Relaxed surfaces of Na3Nb4O8 (P-6m2)

Miller indices refer to the conventional cell with roughly a = 5.9 Å, c = 17.5 Å. A slab's termination, or an adsorbate's site, needn't be the most stable one. Unless it was free, the lattice is the bulk crystal's, which may come from another functional.

A (20-23) slab (45 Na, 60 Nb and 120 O atoms), relaxed in r2SCAN with the first 81 atoms held:
225
Lattice="5.9244 0 0 2.9622 38.28 0 0 0 26.5743" pbc="T T F"
Nb 1.474 17.087 11.142
Nb 4.45 17.087 11.142
Nb 5.924 36.194 11.132
Nb 2.962 36.222 11.153
O 1.481 5.428 11.63
O 4.444 5.428 11.63
O 2.962 24.568 11.629
O 5.924 24.568 11.629
O 2.962 8.643 12.108
O 5.924 8.663 12.112
O 4.439 27.801 12.118
O 7.409 27.801 12.118
O 1.511 15.315 12.217
O 4.413 15.315 12.217
O 2.962 34.486 12.249
O 5.924 34.434 12.264
Nb 1.481 3.553 12.674
Nb 4.444 3.553 12.674
Nb 2.962 22.693 12.674
Nb 5.924 22.693 12.674
O 2.962 2.022 12.936
O 5.924 2.022 12.935
O 4.443 21.161 12.936
O 7.406 21.161 12.936
Na 4.44 25.677 13.048
Na 7.409 25.677 13.048
Na 1.485 0.227 13.079
Na 4.44 0.227 13.079
Na 2.962 6.534 13.054
Na 5.924 6.54 13.052
O 2.962 10.9 13.099
O 5.924 10.924 13.147
Na 2.962 19.362 13.079
Na 5.924 19.364 13.085
O 4.473 30.084 13.099
O 7.376 30.084 13.099
Na 5.924 32.091 13.066
O 1.477 17.583 13.234
O 4.447 17.583 13.234
O 2.962 36.743 13.24
O 5.924 36.726 13.228
Nb 1.488 9.506 13.416
Nb 4.436 9.506 13.416
Nb 5.924 28.641 13.427
Nb 2.962 28.676 13.434
Nb 5.924 16.022 13.48
Nb 2.962 16.051 13.502
Nb 4.436 35.196 13.491
Nb 7.413 35.196 13.491
O 2.962 4.396 13.978
O 5.924 4.397 13.978
O 4.443 23.537 13.979
O 7.406 23.537 13.979
O 1.485 7.629 14.467
O 4.439 7.629 14.467
O 2.962 26.772 14.46
O 5.924 26.752 14.456
O 2.962 14.315 14.598
O 5.924 14.263 14.613
O 4.473 33.424 14.566
O 7.376 33.424 14.566
Nb 2.962 2.521 15.023
Nb 5.924 2.521 15.023
Nb 4.443 21.661 15.023
Nb 7.406 21.661 15.023
O 1.482 0.99 15.285
O 4.443 0.99 15.285
O 2.962 20.13 15.284
O 5.924 20.131 15.285
Na 1.485 5.506 15.397
Na 4.44 5.506 15.397
O 1.451 9.913 15.448
O 4.473 9.913 15.448
Na 5.924 11.919 15.414
Na 1.477 18.335 15.428
Na 4.447 18.335 15.428
Na 2.962 24.648 15.401
Na 5.924 24.643 15.403
O 5.924 29.008 15.447
Na 2.962 37.472 15.434
Na 5.924 37.471 15.428
O 1.482 17.462 7.557
O 5.919 36.577 7.579
Na 2.964 9.221 7.713
O 5.924 10.792 7.735
O 2.963 11.609 7.669
O 7.395 29.975 7.705
O 4.439 17.3 7.794
O 4.463 31.425 7.796
O 2.947 36.4 7.791
Nb 1.503 5.572 8.078
Nb 4.42 5.572 8.078
Nb 2.957 24.7 8.072
Nb 5.932 24.699 8.071
Na 4.469 27.79 8.145
Na 7.412 27.826 8.098
Na 1.467 2.233 8.203
Na 4.449 2.236 8.204
O 2.961 4.082 8.208
O 5.923 4.093 8.191
Na 5.925 8.655 8.222
Na 2.969 21.359 8.205
Na 5.917 21.361 8.207
O 4.444 23.218 8.201
O 7.407 23.217 8.211
Na 2.782 34.207 8.534
O 2.955 0.536 8.615
O 5.92 0.452 8.603
O 4.443 19.599 8.62
O 7.404 19.672 8.629
Nb 2.91 18.112 8.687
Nb 5.975 18.112 8.676
Nb 4.492 37.259 8.697
Nb 7.342 37.278 8.705
Nb 1.378 11.71 8.836
Nb 4.548 11.713 8.837
O 5.927 13.051 8.773
Nb 2.923 30.796 8.808
Nb 6.038 30.885 8.836
O 7.49 32.217 8.809
O 2.962 6.449 9.288
O 5.924 6.48 9.293
O 4.445 25.618 9.293
O 7.406 25.622 9.278
O 1.506 9.751 9.69
O 4.418 9.751 9.69
O 3.002 28.85 9.672
O 5.907 28.889 9.679
O 4.391 35.511 9.824
O 7.434 35.531 9.833
O 2.991 16.418 9.863
O 5.89 16.43 9.859
Nb 5.924 4.579 10.332
Nb 4.444 23.714 10.337
Nb 7.406 23.709 10.344
Nb 2.962 4.561 10.352
O 1.478 3.065 10.583
O 4.445 3.065 10.583
Na 1.495 7.622 10.649
Na 4.429 7.622 10.649
O 2.963 22.209 10.586
O 5.924 22.208 10.586
Na 2.958 1.258 10.727
Na 5.924 1.262 10.705
Na 4.443 20.405 10.709
Na 7.405 20.401 10.727
Na 2.964 26.736 10.683
Na 5.927 26.743 10.68
O 1.528 11.995 10.827
O 4.397 11.995 10.828
O 2.987 31.095 10.776
O 5.942 31.134 10.818
O 4.429 37.739 10.846
O 7.413 37.747 10.85
O 2.982 18.614 10.875
O 5.903 18.616 10.878
Nb 2.962 10.492 11.075
Nb 5.924 10.545 11.114
Nb 7.42 29.647 11.089
Nb 4.45 29.664 11.066
Na 2.95 13.295 12.307
O 2.923 29.065 15.495
O 2.963 16.582 15.6
O 5.924 16.574 15.583
Na 7.518 30.949 15.609
O 4.439 35.715 15.589
O 7.413 35.714 15.592
Nb 2.961 8.522 15.732
Nb 4.43 27.64 15.735
Nb 5.924 8.47 15.751
Nb 1.479 15.076 15.826
Nb 4.446 15.075 15.827
Nb 7.4 27.588 15.76
Nb 2.969 34.197 15.806
Nb 5.922 34.219 15.825
O 1.484 3.317 16.28
O 4.442 3.32 16.285
O 2.964 22.46 16.285
O 5.922 22.456 16.28
O 2.966 6.627 16.65
O 4.429 25.748 16.652
O 5.915 6.539 16.832
O 7.411 25.667 16.827
O 1.451 13.244 16.983
O 4.474 13.243 16.987
O 2.938 32.369 16.97
O 5.966 32.371 16.969
Nb 1.482 1.52 17.378
Nb 4.446 1.504 17.381
Nb 2.96 20.645 17.381
Nb 5.924 20.663 17.378
O 2.964 0.037 17.576
O 5.927 0.042 17.581
O 4.443 19.179 17.577
O 7.403 19.183 17.58
O 5.928 8.747 17.928
O 2.954 8.812 17.888
O 4.443 27.942 17.881
O 7.392 27.885 17.907
Na 7.41 36.571 17.948
Nb 1.517 7.372 18.001
Nb 4.402 7.403 18.005
O 1.488 15.565 18.012
O 4.436 15.562 18.013
Na 2.962 17.435 17.958
Na 5.923 17.441 17.957
Nb 2.992 26.53 18.009
Nb 5.883 26.496 18.003
O 2.978 34.696 17.991
O 5.919 34.7 18.004
Na 4.445 36.574 17.96
Nb 2.96 14.087 18.064
Nb 5.926 14.114 18.102
Nb 4.45 33.219 18.055
Nb 7.411 33.252 18.092
O 2.967 2.428 18.471
O 5.926 2.449 18.464
Na 4.387 4.231 18.463
O 4.44 21.569 18.472
O 7.405 21.59 18.467
Na 3.02 23.373 18.454
Na 1.54 4.095 19.011
O 2.961 6.357 19.061
Na 5.869 23.218 19.059
O 4.438 25.495 19.067

A (10-11) slab (27 Na, 36 Nb and 72 O atoms), relaxed in r2SCAN with the first 79 atoms held:
135
Lattice="5.9244 0 0 2.9622 18.2602 0 0 0 32.024" pbc="T T F"
O 4.413 13.391 11.805
O 7.435 13.391 11.805
Nb 2.962 6.007 12.334
Nb 5.924 6.007 12.334
Na 1.477 9.014 12.321
Na 4.447 9.014 12.321
Nb 2.962 12.002 12.316
Nb 5.924 12.038 12.318
O 1.481 4.522 12.79
O 4.444 4.522 12.79
O 4.413 16.892 12.83
O 7.435 16.892 12.83
Na 2.962 2.758 13.17
Na 5.924 2.756 13.164
O 1.485 1.012 13.547
O 4.439 1.012 13.547
O 1.481 7.011 13.519
O 4.444 7.011 13.519
O 2.962 10.261 13.58
O 5.924 10.282 13.581
Nb 2.962 17.786 14.009
Nb 5.924 17.755 13.992
O 2.962 12.626 14.272
O 5.924 12.656 14.317
Nb 1.481 5.286 14.796
Nb 4.444 5.286 14.796
Na 2.962 8.292 14.79
Na 5.924 8.296 14.786
Nb 4.436 11.285 14.766
Nb 7.413 11.285 14.766
O 2.962 3.801 15.252
O 5.924 3.801 15.252
O 2.962 16.206 15.32
O 5.924 16.156 15.341
Na 1.485 2.039 15.625
Na 4.44 2.039 15.625
O 2.962 0.293 16.002
O 5.924 0.311 16.012
O 2.962 6.29 15.981
O 5.924 6.29 15.981
O 4.439 9.559 16.049
O 7.409 9.559 16.049
Na 5.924 13.935 16.437
Nb 4.436 17.069 16.459
Nb 7.413 17.069 16.459
O 4.473 11.95 16.729
O 7.376 11.95 16.729
Na 1.485 7.573 17.245
Na 4.44 7.573 17.245
Nb 2.962 10.596 17.242
Nb 5.924 10.56 17.24
Nb 2.962 4.565 17.258
Nb 5.924 4.565 17.258
O 1.482 3.08 17.714
O 4.443 3.08 17.714
O 4.473 15.45 17.754
O 7.376 15.45 17.754
Na 2.962 1.314 18.088
Na 5.924 1.317 18.094
O 1.482 5.569 18.443
O 4.443 5.569 18.443
O 2.962 8.84 18.505
O 5.924 8.819 18.504
O 4.439 17.83 18.471
O 7.409 17.83 18.471
Nb 2.962 16.314 18.916
Nb 5.924 16.345 18.933
O 2.962 11.215 19.241
O 5.924 11.185 19.196
Nb 1.481 3.844 19.72
Nb 4.443 3.844 19.72
Na 5.924 6.85 19.714
Na 2.962 6.855 19.71
Nb 4.45 9.843 19.69
Nb 7.398 9.843 19.69
O 2.962 2.359 20.176
O 5.924 2.36 20.176
O 5.924 14.764 20.244
O 2.962 14.715 20.265
Nb 2.962 7.433 7.558
Nb 5.924 7.433 7.558
O 1.481 5.976 7.862
O 4.443 5.976 7.862
O 1.478 0.083 8.09
O 4.447 0.083 8.09
Na 2.962 4.108 8.077
Na 5.924 4.106 8.074
O 1.481 8.482 8.614
O 4.443 8.482 8.614
O 1.48 2.452 8.71
O 4.444 2.452 8.71
Nb 5.924 0.949 9.004
Nb 2.962 0.952 8.991
Na 2.962 9.95 9.802
Na 5.924 9.956 9.798
Nb 1.481 6.729 9.902
Nb 4.443 6.729 9.902
O 2.962 5.266 10.327
O 5.924 5.266 10.328
O 2.962 17.646 10.407
O 5.924 17.684 10.386
Na 1.481 3.483 10.689
Na 4.443 3.483 10.689
O 2.962 1.738 11.091
O 5.924 1.729 11.087
O 2.962 7.718 11.056
O 5.924 7.717 11.056
O 4.454 10.942 11.278
O 7.395 10.942 11.278
Nb 1.488 0.257 11.55
Nb 4.437 0.257 11.55
Na 2.962 15.213 11.84
Na 1.478 0.701 20.701
Na 4.447 0.701 20.701
O 2.962 4.875 20.806
O 5.924 4.873 20.807
O 1.477 8.12 20.99
O 4.448 8.12 20.99
O 2.962 17.124 21.012
O 5.924 17.15 21.027
Na 2.962 12.417 21.076
Nb 4.457 15.701 21.274
Nb 7.392 15.701 21.274
O 4.417 10.54 21.671
O 7.432 10.54 21.671
Nb 2.962 9.129 22.125
Nb 5.924 9.161 22.122
Na 1.48 5.972 22.217
Na 4.444 5.972 22.217
O 2.962 7.344 23.488
O 5.924 7.355 23.476
O 2.962 9.754 24.209
O 5.924 9.761 24.204
Nb 1.477 8.424 24.476
Nb 4.447 8.424 24.476

A (11-20) slab (36 Na, 48 Nb and 96 O atoms), relaxed in r2SCAN:
180
Lattice="10.2614 0 0 0 17.5246 0 0 0 26.7285" pbc="T T F"
O 7.543 2.361 7.299
Na 2.531 5.83 7.342
Na 2.531 11.695 7.342
O 7.543 15.163 7.299
Nb 5.679 2.926 7.609
O 4.249 4.291 7.58
O 0.789 7.449 7.56
Nb 9.623 8.762 7.645
O 0.789 10.076 7.56
O 4.249 13.234 7.58
Nb 5.679 14.599 7.609
O 4.332 1.702 7.728
O 4.332 15.823 7.728
Na 10.204 5.759 8.753
Na 5.098 5.925 8.803
Na 5.098 11.599 8.803
Na 10.204 11.765 8.753
O 6.767 4.282 8.925
O 3.335 7.468 8.949
O 3.335 10.056 8.949
O 6.767 13.243 8.925
Nb 8.259 2.869 9.008
Nb 3.29 2.992 9.019
O 1.709 4.33 9.043
O 8.618 7.475 8.968
Nb 1.812 8.762 8.959
Nb 7.017 8.762 9.03
O 8.618 10.05 8.968
O 1.709 13.195 9.043
Nb 3.29 14.533 9.019
Nb 8.259 14.655 9.008
O 1.722 1.798 9.111
O 1.722 15.726 9.111
O 9.27 1.805 10.232
O 9.27 15.72 10.232
O 9.326 4.277 10.258
Na 7.674 5.85 10.322
O 6.017 7.458 10.34
Nb 4.297 8.762 10.32
O 6.017 10.067 10.34
Na 7.674 11.674 10.322
O 9.326 13.248 10.258
Na 2.401 0 10.356
Nb 0.836 3.012 10.378
O 4.211 4.333 10.43
Na 2.54 5.899 10.403
O 0.88 7.497 10.43
O 0.88 10.028 10.43
Na 2.54 11.625 10.403
O 4.211 13.191 10.43
Nb 0.836 14.512 10.378
O 4.192 1.816 10.501
Nb 5.885 3.024 10.459
Nb 9.445 8.762 10.471
Nb 5.885 14.5 10.459
O 4.192 15.709 10.501
Na 10.207 5.872 11.819
Na 10.207 11.653 11.819
O 6.715 1.818 11.91
O 1.619 1.856 11.871
Nb 8.456 3.002 11.891
Nb 3.325 3.06 11.931
O 6.784 4.349 11.88
O 1.615 4.35 11.879
Na 5.101 5.891 11.871
O 3.443 7.479 11.864
O 8.559 7.471 11.908
Nb 1.738 8.762 11.894
Nb 6.847 8.762 11.893
O 3.443 10.045 11.864
O 8.559 10.054 11.908
Na 5.101 11.633 11.871
O 1.615 13.174 11.879
O 6.784 13.176 11.88
Nb 3.325 14.465 11.931
Nb 8.456 14.523 11.891
O 1.619 15.669 11.871
O 6.715 15.706 11.91
Na 5.265 0 12.273
Nb 0.763 3.051 13.335
O 9.321 4.358 13.317
Nb 4.292 8.762 13.332
O 9.321 13.166 13.317
Nb 0.763 14.474 13.335
O 4.192 1.828 13.377
O 9.323 1.828 13.351
Nb 5.893 3.051 13.393
O 4.19 4.358 13.411
Na 2.524 5.894 13.364
Na 7.655 5.894 13.364
O 0.861 7.471 13.374
O 5.992 7.471 13.355
Nb 9.422 8.762 13.396
O 0.861 10.053 13.374
O 5.992 10.053 13.355
Na 2.524 11.631 13.364
Na 7.655 11.631 13.364
O 4.19 13.166 13.411
Nb 5.893 14.474 13.393
O 4.192 15.696 13.377
O 9.323 15.696 13.351
Na 0.134 0 14.455
O 1.585 1.818 14.819
Nb 3.325 3.002 14.837
Nb 8.456 3.06 14.798
O 1.654 4.349 14.848
O 6.746 4.35 14.849
O 3.428 7.471 14.821
Nb 1.716 8.762 14.836
Nb 6.868 8.762 14.835
O 3.428 10.054 14.821
O 1.654 13.176 14.848
O 6.746 13.174 14.849
Nb 3.325 14.523 14.837
Nb 8.456 14.465 14.798
O 1.585 15.706 14.819
O 6.75 1.856 14.857
Na 5.076 5.872 14.91
Na 10.232 5.891 14.858
O 8.573 7.479 14.865
O 8.573 10.045 14.865
Na 10.232 11.633 14.858
Na 5.076 11.653 14.91
O 6.75 15.669 14.857
O 9.323 1.816 16.228
O 9.323 15.709 16.228
Nb 0.755 3.024 16.269
O 9.342 4.333 16.298
Na 7.671 5.899 16.325
O 6.01 7.497 16.298
Nb 4.314 8.762 16.257
O 6.01 10.028 16.298
Na 7.671 11.625 16.325
O 9.342 13.191 16.298
Nb 0.755 14.5 16.269
Na 7.531 0 16.372
Nb 5.967 3.012 16.35
Na 2.543 5.85 16.406
O 0.886 7.458 16.388
Nb 9.428 8.762 16.409
O 0.886 10.067 16.388
Na 2.543 11.674 16.406
Nb 5.967 14.512 16.35
O 4.139 1.805 16.497
O 4.196 4.277 16.47
O 4.196 13.248 16.47
O 4.139 15.72 16.497
O 6.853 1.798 17.618
O 6.853 15.726 17.618
Nb 3.128 2.869 17.72
Nb 8.421 2.992 17.709
O 6.84 4.33 17.686
Nb 1.887 8.762 17.698
O 6.84 13.195 17.686
Nb 8.421 14.533 17.709
Nb 3.128 14.655 17.72
O 1.636 4.282 17.804
O 3.488 7.475 17.76
O 8.466 7.468 17.779
Nb 6.943 8.762 17.77
O 3.488 10.05 17.76
O 8.466 10.056 17.779
O 1.636 13.243 17.804
Na 10.228 5.925 17.925
Na 10.228 11.599 17.925
Na 5.073 5.759 17.975
Na 5.073 11.765 17.975
O 9.463 1.702 19.001
O 9.463 15.823 19.001
Nb 0.548 2.926 19.12
O 9.38 4.291 19.148
Nb 4.493 8.762 19.084
O 9.38 13.234 19.148
Nb 0.548 14.599 19.12
O 5.92 7.449 19.169
O 5.92 10.076 19.169
O 2.412 2.361 19.43
Na 7.661 5.83 19.386
Na 7.661 11.695 19.386
O 2.412 15.163 19.43

A (11-21) slab (36 Na, 48 Nb and 96 O atoms), relaxed in r2SCAN with the first 70 atoms held:
180
Lattice="10.2614 0 0 5.1307 17.7732 0 0 0 27.3851" pbc="T T F"
Nb 6.841 8.146 11.487
Nb 11.972 8.146 11.487
O 3.421 9.425 11.703
O 8.551 9.424 11.703
O 4.293 1.062 11.762
O 9.424 1.053 11.821
Nb 0.859 2.232 11.983
Nb 5.99 2.23 11.996
Na 5.131 10.992 11.968
Na 10.257 10.989 11.968
O 4.273 3.508 12.209
O 9.404 3.509 12.202
O 6.846 12.537 12.229
O 11.972 12.517 12.226
Nb 13.674 13.814 12.445
Na 2.568 5.056 12.471
Na 7.698 5.057 12.463
Nb 8.551 13.848 12.451
O 11.972 14.947 12.637
O 6.806 14.988 12.644
O 5.986 6.62 12.731
O 11.116 6.62 12.732
Nb 4.276 7.899 12.947
Nb 9.406 7.899 12.948
Na 5.131 16.786 12.948
O 5.986 9.178 13.163
O 11.116 9.178 13.164
O 1.676 0.811 13.252
O 6.841 0.851 13.258
Nb 3.42 1.95 13.444
Nb 8.543 1.984 13.45
Na 7.698 10.742 13.424
Na 12.829 10.741 13.432
O 1.715 3.262 13.666
O 6.841 3.281 13.669
O 4.273 12.289 13.694
O 9.404 12.291 13.686
Na 5.126 4.81 13.928
Na 10.261 4.806 13.927
Nb 5.99 13.566 13.913
Nb 11.121 13.569 13.899
O 4.293 14.746 14.075
O 9.424 14.736 14.134
O 3.42 6.374 14.192
O 8.552 6.373 14.192
Nb 6.841 7.652 14.408
Nb 11.971 7.652 14.408
O 3.42 8.931 14.624
O 8.552 8.931 14.624
O 4.293 0.559 14.741
O 9.424 0.569 14.682
Nb 0.859 1.736 14.917
Nb 5.99 1.738 14.903
Na 5.126 10.495 14.888
Na 10.261 10.498 14.889
O 4.273 3.015 15.122
O 9.404 3.014 15.13
O 6.841 12.023 15.147
O 11.976 12.043 15.15
Na 2.568 4.564 15.384
Na 7.698 4.562 15.392
Nb 8.543 13.321 15.366
Nb 13.682 13.355 15.372
O 6.841 14.453 15.558
O 11.937 14.494 15.564
O 5.986 6.127 15.653
O 11.116 6.127 15.652
Nb 4.276 7.405 15.869
Nb 9.406 7.406 15.868
Na 10.261 16.292 15.868
O 1.728 1.634 7.517
O 6.86 1.611 7.54
Nb 3.113 2.795 7.715
Nb 8.246 2.774 7.723
Na 5.144 5.848 7.854
Na 10.272 5.845 7.85
O 6.886 4.148 7.954
O 1.757 4.167 7.95
O 3.333 7.297 8.368
O 8.461 7.295 8.37
O 9.411 1.549 8.723
O 4.28 1.562 8.715
Nb 7.121 8.61 8.723
Nb 12.254 8.611 8.721
O 3.335 9.966 8.817
O 8.462 9.966 8.82
Na 5.152 11.509 8.798
Na 10.273 11.484 8.797
Nb 0.824 2.641 9.123
Nb 5.954 2.638 9.131
O 4.298 3.969 9.155
O 9.418 3.957 9.157
O 12.053 13.049 9.404
O 6.936 13.067 9.392
Na 2.592 5.532 9.508
Na 7.722 5.524 9.506
Nb 13.419 14.415 9.696
Nb 8.246 14.461 9.664
O 6.01 7.12 9.805
O 11.141 7.121 9.804
O 6.858 15.593 9.888
Nb 4.361 8.404 9.979
Nb 9.49 8.403 9.979
O 12.002 15.588 9.954
O 6.008 9.668 10.237
O 11.138 9.667 10.236
O 1.699 1.301 10.331
O 6.816 1.253 10.361
Na 7.721 11.27 10.472
Na 12.852 11.25 10.473
Nb 8.555 2.43 10.584
Nb 3.42 2.451 10.575
O 9.43 12.845 10.623
O 6.845 3.739 10.738
O 1.709 3.758 10.736
O 4.288 12.827 10.656
Na 5.133 5.303 10.956
Na 10.261 5.304 10.951
Nb 11.104 14.034 11.026
Nb 5.943 14.074 11.019
O 9.472 15.278 11.025
O 14.521 15.274 11.152
O 3.458 6.881 11.26
O 8.588 6.881 11.259
Na 11.098 17.043 11.59
O 6.021 8.67 16.094
O 11.151 8.67 16.095
O 6.808 0.293 16.224
Nb 3.417 1.48 16.333
Nb 8.503 1.464 16.346
O 1.735 0.339 16.421
Na 7.701 10.243 16.394
Na 12.816 10.249 16.401
O 6.855 2.753 16.647
O 4.24 11.798 16.608
O 9.403 11.795 16.621
O 1.745 2.77 16.707
Nb 5.989 13.063 16.763
Nb 11.098 13.093 16.778
Na 5.149 4.319 16.859
Na 10.28 4.33 16.857
O 4.252 14.272 17.01
O 9.41 14.282 17.001
O 3.442 5.891 17.12
O 8.571 5.891 17.12
Nb 6.925 7.153 17.377
Nb 12.055 7.152 17.377
O 3.443 8.433 17.55
O 8.576 8.433 17.55
O 9.508 17.768 17.466
O 9.514 0.024 17.622
Nb 5.754 1.233 17.686
Nb 0.58 1.286 17.74
Na 5.135 10.022 17.844
O 4.335 2.547 17.929
O 9.453 2.585 17.947
Na 10.281 10.03 17.859
O 6.839 11.564 18.147
O 11.986 11.582 18.219
Nb 13.653 12.899 18.232
Nb 8.482 12.891 18.261
Na 5.131 15.787 18.33
O 5.896 5.59 18.536
O 11.03 5.595 18.536
O 6.784 14.052 18.471
Na 2.603 4.096 18.562
Na 7.717 4.071 18.554
Nb 4.559 6.947 18.636
Nb 9.685 6.946 18.634
O 12.005 13.986 18.675
O 5.897 8.263 18.987
O 11.029 8.258 18.985
O 4.304 11.393 19.428
Na 7.716 9.721 19.514
Na 12.831 9.702 19.502
O 9.467 11.375 19.45
Nb 5.729 12.718 19.582
Nb 10.791 12.766 19.649
O 4.387 14.01 19.744
O 9.415 13.928 19.844

A (11-21) slab (36 Na, 48 Nb and 96 O atoms), relaxed in r2SCAN with the first 64 atoms held:
180
Lattice="10.2614 0 0 5.1307 17.7732 0 0 0 26.4448" pbc="T T F"
O 4.273 3.015 11.261
O 9.404 3.014 11.269
O 6.841 12.023 11.286
O 11.976 12.043 11.289
Na 2.568 4.564 11.523
Na 7.698 4.562 11.531
Nb 8.543 13.321 11.505
Nb 13.682 13.355 11.511
O 6.841 14.453 11.697
O 11.937 14.494 11.703
O 5.986 6.127 11.792
O 11.116 6.127 11.791
Nb 4.276 7.405 12.008
Nb 9.406 7.406 12.007
Na 10.261 16.292 12.007
O 5.986 8.684 12.224
O 11.116 8.684 12.223
O 6.806 0.317 12.311
O 1.71 0.358 12.318
Nb 3.412 1.49 12.51
Nb 8.551 1.456 12.504
Na 7.698 10.247 12.492
Na 12.829 10.249 12.484
O 1.71 2.788 12.729
O 6.846 2.768 12.726
O 4.273 11.797 12.746
O 9.404 11.796 12.753
Na 5.131 4.313 12.987
Na 10.257 4.316 12.987
Nb 5.99 13.075 12.959
Nb 11.121 13.073 12.972
O 9.424 14.252 13.134
O 4.293 14.242 13.193
O 3.421 5.88 13.252
O 8.551 5.88 13.252
Nb 6.841 7.159 13.468
Nb 11.972 7.159 13.468
O 4.293 0.075 13.742
O 3.421 8.438 13.684
O 8.551 8.437 13.684
O 9.424 0.065 13.801
Na 5.131 10.005 13.949
Na 10.257 10.001 13.948
Nb 0.859 1.245 13.963
Nb 5.99 1.242 13.977
O 4.273 2.52 14.19
O 9.404 2.522 14.182
O 6.846 11.549 14.21
O 11.972 11.53 14.207
Na 7.698 4.07 14.444
Nb 13.674 12.827 14.426
Nb 8.551 12.861 14.432
Na 2.568 4.069 14.451
O 6.806 14 14.624
O 11.972 13.96 14.617
O 5.986 5.633 14.712
O 11.116 5.633 14.712
Nb 4.276 6.912 14.928
Nb 9.406 6.912 14.928
Na 5.131 15.798 14.928
O 5.986 8.191 15.144
O 11.116 8.191 15.145
O 6.806 17.596 15.232
O 11.972 17.637 15.239
O 3.331 6.867 7.484
O 8.463 6.863 7.485
Nb 7.094 8.119 7.795
Nb 12.221 8.12 7.797
O 3.333 9.46 7.917
O 8.465 9.459 7.912
Na 5.126 10.987 7.86
Na 10.264 11.013 7.862
O 4.291 0.826 8.079
O 9.486 0.793 8.108
Nb 5.697 1.964 8.242
Nb 0.604 1.988 8.276
Na 2.71 4.931 8.284
Na 7.832 4.945 8.322
O 4.387 3.365 8.444
O 9.492 3.344 8.465
O 6.922 12.56 8.465
O 12.067 12.578 8.451
Nb 13.378 13.969 8.724
Nb 8.29 13.923 8.759
O 6.046 6.67 8.893
O 11.176 6.671 8.893
O 11.99 15.105 8.945
O 6.873 15.101 9.015
Nb 4.353 7.9 9.057
Nb 9.485 7.902 9.058
O 6.887 0.779 9.252
O 6.005 9.185 9.304
O 11.136 9.188 9.305
O 1.691 0.749 9.423
Na 7.716 10.756 9.538
Na 12.846 10.777 9.535
Nb 3.391 1.899 9.644
Nb 8.551 1.864 9.659
O 1.745 3.223 9.683
O 6.884 3.189 9.651
O 9.416 12.336 9.72
O 4.298 12.355 9.684
Na 5.184 4.838 9.941
Na 10.307 4.845 9.94
Nb 5.974 13.544 10.086
Nb 11.071 13.583 10.075
O 4.339 14.785 10.091
O 9.389 14.782 10.222
O 3.459 6.383 10.328
O 8.588 6.381 10.328
Nb 6.862 7.656 10.576
Nb 11.993 7.657 10.576
Na 5.973 16.547 10.685
O 3.455 8.928 10.767
O 8.586 8.928 10.769
O 4.281 0.515 10.894
O 9.44 0.517 10.885
Na 5.121 10.501 10.983
Na 10.261 10.508 10.991
Nb 5.985 1.714 11.101
Nb 0.866 1.773 11.105
Nb 3.425 0.985 15.376
Nb 8.574 1.038 15.396
Na 12.826 9.737 15.455
Na 7.682 9.75 15.463
O 6.847 2.324 15.647
O 1.739 2.289 15.652
O 4.274 11.301 15.677
O 9.366 11.304 15.671
Nb 11.115 12.537 15.831
Nb 5.976 12.601 15.836
Na 5.109 3.791 15.911
Na 10.26 3.787 15.904
O 4.269 13.789 16.061
O 9.424 13.787 16.07
O 3.422 5.395 16.164
O 8.555 5.396 16.16
Na 11.116 15.545 16.286
Nb 6.896 6.656 16.429
Nb 12.027 6.657 16.43
O 3.428 7.933 16.619
O 8.556 7.932 16.617
O 14.545 17.345 16.699
Nb 6.003 0.8 16.83
O 9.498 17.329 16.818
Nb 0.843 0.762 16.855
Na 5.145 9.526 16.923
Na 10.259 9.52 16.917
O 4.323 1.987 17.232
O 9.444 2.018 17.19
O 11.981 11.06 17.234
O 6.858 11.095 17.279
Nb 8.525 12.432 17.289
Nb 13.628 12.387 17.303
Na 2.585 3.644 17.469
Na 7.72 3.67 17.465
O 11.927 13.532 17.532
O 5.793 5.021 17.648
O 10.915 5.006 17.663
Nb 4.504 6.439 17.707
Nb 9.641 6.433 17.708
O 6.857 13.496 17.723
O 12.028 17.038 17.93
O 5.873 7.733 18.038
O 10.999 7.736 18.042
O 6.891 17.029 17.998
Nb 3.171 0.375 18.188
Nb 8.334 0.432 18.161
O 1.883 1.783 18.474
O 6.996 1.807 18.458
O 4.337 10.885 18.497
O 9.444 10.915 18.472
Na 7.69 9.2 18.564
Na 12.822 9.211 18.584
Nb 5.664 12.282 18.704
Nb 10.837 12.267 18.662
O 4.268 13.43 18.884
O 9.47 13.473 18.851
Na 5.374 3.211 19.115
Na 10.502 3.153 19.123
